Relaxed structures: F-43m CuBr(110) on C2/m Al2O3(100)

3 cells of CuBr(110) on 4 of Al2O3(100), with [001] along [001]; the film is strained by −0.2% and −2.7% in the plane and +1.6% along its normal. The learned potential PET-MAD placed the film on the substrate, for up to three pairs of terminations. DFT then relaxed up to 6 Å on each side of the interface, with the rest of the substrate held and the rest of the film rigid, and the same atoms of each slab alone.

The interface (64 Al, 36 Br, 36 Cu and 96 O atoms), relaxed in r2SCAN+rVV10:
232
Lattice="0 5.6097 0 -11.6114 0 0 0 0 60.48" pbc="T T F"
O -10.16 1.139 7.388
O -7.257 1.139 7.388
O -4.354 1.139 7.388
O -1.451 1.139 7.388
O -10.161 4.311 7.413
O -7.258 4.311 7.413
O -4.355 4.311 7.413
O -1.452 4.311 7.413
Al -8.708 5.534 7.647
Al -5.805 5.534 7.647
Al -2.902 5.534 7.647
Al 0 5.534 7.647
Al -10.159 2.719 8.226
Al -7.256 2.719 8.226
Al -4.354 2.719 8.226
Al -1.451 2.719 8.226
O -8.708 2.703 9.242
O -5.805 2.703 9.242
O -2.902 2.703 9.242
O 0.001 2.703 9.242
O -8.708 5.559 9.466
O -5.805 5.559 9.466
O -2.902 5.559 9.466
O 0.001 5.559 9.466
Al -10.159 5.522 10.432
Al -7.256 5.522 10.432
Al -4.354 5.522 10.432
Al -1.451 5.522 10.432
Al -8.708 2.798 11.123
Al -5.805 2.798 11.123
Al -2.902 2.798 11.123
Al 0.001 2.798 11.123
O -10.159 3.965 11.216
O -7.256 3.965 11.216
O -4.354 3.965 11.216
O -1.451 3.965 11.216
O -10.159 1.454 11.321
O -7.256 1.454 11.321
O -4.353 1.454 11.321
O -1.451 1.454 11.321
O -8.709 2.636 13.069
O -5.806 2.636 13.069
O -2.903 2.636 13.069
O 0 2.636 13.069
O -8.709 0.106 13.197
O -5.806 0.106 13.197
O -2.903 0.106 13.197
O 0 0.106 13.197
Al -10.16 1.284 13.239
Al -7.257 1.284 13.239
Al -4.354 1.284 13.239
Al -1.451 1.284 13.239
Al -8.709 4.162 14.007
Al -5.806 4.162 14.007
Al -2.903 4.162 14.007
Al 0 4.162 14.007
O -10.16 4.113 14.989
O -7.257 4.113 14.989
O -4.354 4.113 14.989
O -1.451 4.113 14.989
O -10.16 1.406 15.098
O -7.257 1.406 15.098
O -4.354 1.406 15.098
O -1.451 1.406 15.098
Al -8.709 1.357 16.08
Al -5.806 1.357 16.08
Al -2.903 1.357 16.08
Al 0 1.357 16.08
Al -10.16 4.235 16.848
Al -7.257 4.235 16.848
Al -4.354 4.235 16.848
Al -1.451 4.235 16.848
O -8.709 5.413 16.89
O -5.806 5.413 16.89
O -2.903 5.413 16.89
O 0 5.413 16.89
O -8.709 2.883 17.018
O -5.806 2.883 17.018
O -2.903 2.883 17.018
O 0 2.883 17.018
O -10.16 4.061 18.771
O -7.257 4.061 18.771
O -4.354 4.061 18.771
O -1.451 4.061 18.771
O -10.16 1.531 18.899
O -7.257 1.531 18.899
O -4.354 1.531 18.899
O -1.451 1.531 18.899
Al -8.709 2.709 18.941
Al -5.806 2.709 18.941
Al -2.903 2.709 18.941
Al 0 2.709 18.941
Al -10.16 5.587 19.709
Al -7.257 5.587 19.709
Al -4.354 5.587 19.709
Al -1.451 5.587 19.709
O -8.709 5.538 20.691
O -5.806 5.538 20.691
O -2.903 5.538 20.691
O 0 5.538 20.691
O -8.709 2.831 20.8
O -5.806 2.831 20.8
O -2.903 2.831 20.8
O 0 2.831 20.8
Al -10.16 2.782 21.782
Al -7.257 2.782 21.782
Al -4.354 2.782 21.782
Al -1.451 2.782 21.782
Al -8.709 0.05 22.55
Al -5.806 0.05 22.55
Al -2.903 0.05 22.55
Al 0 0.05 22.55
O -10.16 1.228 22.591
O -7.257 1.228 22.591
O -4.354 1.228 22.591
O -1.451 1.228 22.591
O -10.16 4.308 22.72
O -7.257 4.308 22.72
O -4.354 4.308 22.72
O -1.451 4.308 22.72
O -8.722 5.487 24.464
O -5.793 5.487 24.464
O -2.891 5.491 24.485
O -0.012 5.491 24.485
O -8.723 2.973 24.582
O -5.791 2.973 24.581
O -2.888 2.965 24.622
O -0.015 2.965 24.622
Al -7.257 4.137 24.647
Al -10.167 4.143 24.661
Al -4.347 4.142 24.661
Al -1.451 4.147 24.674
Al -8.725 1.415 25.366
Al -5.789 1.415 25.366
Al -2.888 1.409 25.42
Al -0.015 1.409 25.42
O -7.257 1.389 26.295
O -1.451 1.34 26.432
O -10.165 1.365 26.366
O -4.348 1.365 26.366
O -10.17 4.26 26.534
O -7.257 4.266 26.491
O -4.344 4.26 26.534
O -1.451 4.25 26.578
Al -8.695 4.253 27.507
Al -5.82 4.253 27.507
Al -11.597 4.199 27.557
Al -2.917 4.2 27.557
Al -7.257 1.435 28.11
Al -10.091 1.448 28.203
Al -4.423 1.448 28.202
O -8.682 0.203 28.343
O -5.832 0.203 28.343
Al -1.452 1.451 28.289
O -11.576 2.615 28.349
O -2.939 2.615 28.349
O -8.673 2.672 28.29
O -5.841 2.672 28.29
O -11.583 0.116 28.534
O -2.931 0.116 28.534
Cu -11.531 5.372 30.56
Cu -2.983 5.372 30.561
Br -9.521 1.505 31.042
Br -4.993 1.505 31.042
Br -1.452 1.673 31.001
Cu -7.257 1.447 31.508
Br -11.093 4.407 32.704
Br -3.423 4.407 32.704
Cu -8.897 3.026 32.775
Cu -5.618 3.026 32.775
Br -7.258 4.715 32.797
Cu -1.452 3.089 33.033
Cu -11.115 0.172 34.675
Cu -3.402 0.172 34.675
Cu -7.259 0.39 34.846
Br -9.251 1.758 34.846
Br -5.267 1.757 34.846
Br -1.453 1.635 34.905
Cu -9.194 3.118 36.822
Cu -5.324 3.118 36.822
Cu -1.453 3.118 36.822
Br -11.13 4.583 36.821
Br -7.259 4.583 36.821
Br -3.389 4.583 36.821
Cu -11.13 0.314 38.841
Cu -7.259 0.314 38.841
Cu -3.389 0.314 38.841
Br -9.194 1.779 38.841
Br -5.324 1.779 38.841
Br -1.454 1.779 38.841
Cu -9.194 3.118 40.861
Cu -5.324 3.118 40.861
Cu -1.453 3.118 40.861
Br -11.13 4.583 40.86
Br -7.259 4.583 40.86
Br -3.389 4.583 40.86
Cu -11.13 0.314 42.88
Cu -7.259 0.314 42.88
Cu -3.389 0.314 42.88
Br -9.194 1.779 42.88
Br -5.324 1.779 42.88
Br -1.454 1.779 42.88
Cu -9.194 3.118 44.9
Cu -5.324 3.118 44.9
Cu -1.453 3.118 44.9
Br -11.13 4.583 44.899
Br -7.259 4.583 44.899
Br -3.389 4.583 44.899
Cu -11.13 0.314 46.919
Cu -7.259 0.314 46.919
Cu -3.389 0.314 46.919
Br -9.194 1.779 46.919
Br -5.324 1.779 46.919
Br -1.454 1.779 46.919
Br -11.126 4.39 48.768
Br -7.256 4.39 48.768
Br -3.385 4.39 48.768
Cu -9.191 2.983 49.212
Cu -5.32 2.983 49.212
Cu -1.45 2.983 49.212
Br -9.185 1.32 50.891
Br -5.314 1.32 50.891
Br -1.444 1.32 50.891
Cu -11.12 5.264 51.005
Cu -7.249 5.264 51.005
Cu -3.379 5.264 51.005
Cu -9.178 3.581 51.793
Cu -5.307 3.581 51.793
Cu -1.437 3.581 51.793
Br -11.115 4.2 53.101
Br -7.244 4.2 53.101
Br -3.374 4.2 53.101

The strained slab of F-43m CuBr(110) alone (36 Br and 36 Cu atoms), relaxed in r2SCAN+rVV10:
72
Lattice="0 5.6097 0 -11.6114 0 0 0 0 35.84" pbc="T T F"
Br -9.201 1.433 6.672
Br -5.332 1.431 6.674
Br -1.461 1.437 6.671
Cu -11.138 0.79 7.988
Cu -7.266 0.792 7.994
Cu -3.395 0.792 7.991
Cu -9.208 2.425 8.796
Cu -5.333 2.432 8.794
Cu -1.463 2.418 8.799
Br -11.141 4.146 8.889
Br -7.271 4.146 8.888
Br -3.397 4.147 8.888
Cu -11.137 0.22 10.548
Cu -7.268 0.21 10.556
Cu -3.402 0.216 10.551
Br -9.203 1.619 11.039
Br -5.336 1.621 11.037
Br -1.465 1.617 11.041
Cu -9.203 3.156 12.882
Cu -5.332 3.156 12.882
Cu -1.462 3.156 12.882
Br -11.138 4.621 12.882
Br -7.268 4.621 12.882
Br -3.397 4.621 12.882
Cu -11.138 0.351 14.902
Cu -7.268 0.351 14.902
Cu -3.397 0.351 14.902
Br -9.203 1.817 14.901
Br -5.332 1.817 14.901
Br -1.462 1.817 14.901
Cu -9.203 3.156 16.921
Cu -5.332 3.156 16.921
Cu -1.462 3.156 16.921
Br -11.138 4.621 16.921
Br -7.268 4.621 16.921
Br -3.397 4.621 16.921
Cu -11.138 0.351 18.941
Cu -7.268 0.351 18.941
Cu -3.397 0.351 18.941
Br -9.203 1.817 18.94
Br -5.332 1.817 18.94
Br -1.462 1.817 18.94
Cu -9.203 3.156 20.96
Cu -5.332 3.156 20.96
Cu -1.462 3.156 20.96
Br -11.138 4.621 20.96
Br -7.268 4.621 20.96
Br -3.397 4.621 20.96
Cu -11.138 0.351 22.979
Cu -7.268 0.351 22.979
Cu -3.397 0.351 22.979
Br -9.203 1.817 22.979
Br -5.332 1.817 22.979
Br -1.462 1.817 22.979
Br -11.135 4.428 24.828
Br -7.264 4.428 24.828
Br -3.394 4.428 24.828
Cu -9.199 3.021 25.272
Cu -5.329 3.021 25.272
Cu -1.458 3.021 25.272
Br -9.193 1.358 26.951
Br -5.323 1.358 26.951
Br -1.452 1.358 26.951
Cu -11.128 5.302 27.065
Cu -7.258 5.302 27.065
Cu -3.387 5.302 27.065
Cu -9.186 3.619 27.854
Cu -5.316 3.619 27.854
Cu -1.445 3.619 27.854
Br -11.123 4.238 29.161
Br -7.253 4.238 29.161
Br -3.382 4.238 29.161
